Relaxed structures from a DFT study of an adlayer of SiH on Mo(111)

They can include metastable forms and reference structures, such as a clean host or a free molecule. Learned potentials proposed many of the starting structures, and made any amorphous part.

A slab (H18Mo84Si18), relaxed in rev-vdW-DF2 with the first 42 atoms held:
120
Lattice="11.7814 0 0 -5.8907 10.203 0 0 0 27.5" pbc="T T F"
Mo 9.257 0.486 6
Mo 1.683 1.943 6
Mo 5.891 3.401 6
Mo -1.683 4.859 6
Mo 2.525 6.316 6
Mo 6.732 7.774 6
Mo -0.841 9.231 6
Mo 6.732 0.972 6.909
Mo -0.841 2.429 6.909
Mo 3.366 3.887 6.909
Mo 7.574 5.344 6.909
Mo 0 6.802 6.909
Mo 4.208 8.26 6.909
Mo -3.366 9.717 6.909
Mo 0 0 7.818
Mo 4.208 1.458 7.818
Mo 8.415 2.915 7.818
Mo 0.842 4.373 7.818
Mo 5.049 5.83 7.818
Mo -2.525 7.288 7.818
Mo 1.683 8.745 7.818
Mo 9.257 0.486 8.727
Mo 1.683 1.943 8.727
Mo 5.891 3.401 8.727
Mo -1.683 4.859 8.727
Mo 2.525 6.316 8.727
Mo 6.732 7.774 8.727
Mo -0.841 9.231 8.727
Mo 6.732 0.972 9.636
Mo -0.841 2.429 9.636
Mo 3.366 3.887 9.636
Mo 7.574 5.344 9.636
Mo 0 6.802 9.636
Mo 4.208 8.26 9.636
Mo -3.366 9.717 9.636
Mo 0 0 10.545
Mo 4.208 1.458 10.545
Mo 8.415 2.915 10.545
Mo 0.842 4.373 10.545
Mo 5.049 5.83 10.545
Mo -2.525 7.288 10.545
Mo 1.683 8.745 10.545
Mo 9.267 0.504 11.478
Mo 1.679 1.943 11.461
Mo 5.909 3.393 11.466
Mo -1.688 4.85 11.482
Mo 2.522 6.312 11.477
Mo 6.729 7.783 11.464
Mo -0.838 9.237 11.458
Mo -3.368 9.717 12.342
Mo 6.743 0.969 12.393
Mo -0.837 2.426 12.389
Mo 3.371 3.872 12.362
Mo 7.578 5.345 12.398
Mo -0.011 6.8 12.369
Mo 4.217 8.276 12.362
Mo 5.045 5.832 13.25
Mo 0.012 0.022 13.33
Mo 4.201 1.44 13.281
Mo 8.435 2.918 13.342
Mo 0.836 4.37 13.281
Mo -2.53 7.295 13.26
Mo 1.687 8.744 13.251
Mo 1.688 1.939 14.131
Mo 5.899 3.401 14.111
Mo 2.532 6.307 14.135
Mo 6.737 7.782 14.137
Mo -0.835 9.239 14.126
Mo 9.262 0.507 14.165
Mo -1.687 4.846 14.179
Mo 4.231 8.292 15.042
Mo 6.709 1.016 15.112
Mo 3.383 3.875 15.052
Mo 7.614 5.347 15.108
Mo -0.043 6.79 15.072
Mo -3.353 9.701 15.102
Mo -0.831 2.452 15.184
Mo 1.684 8.636 15.94
Mo 0.899 4.43 16.032
Mo 5.029 5.86 15.97
Mo -2.533 7.389 16.007
Mo 0.006 0.072 16.13
Mo 4.232 1.468 16.128
Mo 8.464 2.867 16.394
Si 1.654 2.189 16.617
Si 5.932 3.564 16.58
Si 8.992 0.349 16.667
Si -1.639 5.003 16.735
Si 6.681 7.73 16.67
Si -0.708 9.25 16.656
Si 3.455 7.388 17.326
Si 3.032 4.998 17.358
Si 1.133 6.571 17.362
H 4.538 10.162 17.446
Si 2.344 0.207 17.477
H 4.689 2.684 17.451
H -1.65 8.113 17.492
H 6.153 9.083 17.554
Si -1.25 2.216 17.884
H -1.461 5.054 18.237
Si 5.998 5.684 18.245
Si -3.524 6.737 18.191
Si 1.315 9.458 18.222
Si 5.299 0.815 18.363
Si 7.523 1.626 18.418
Si 7.856 4.265 18.384
Si 0.49 3.626 18.525
H 3.283 4.434 18.733
H 0.527 6.75 18.724
H 3.86 7.898 18.685
H -3.48 9.922 18.889
H 10.189 1.309 19.05
H 1.462 2.712 19.247
H 0.251 4.7 19.548
H 1.565 8.769 19.529
H 5.335 6.016 19.553
H -3.156 7.259 19.554
H 4.673 0.649 19.717
H 7.985 1.639 19.848
H 8.365 4.176 19.801
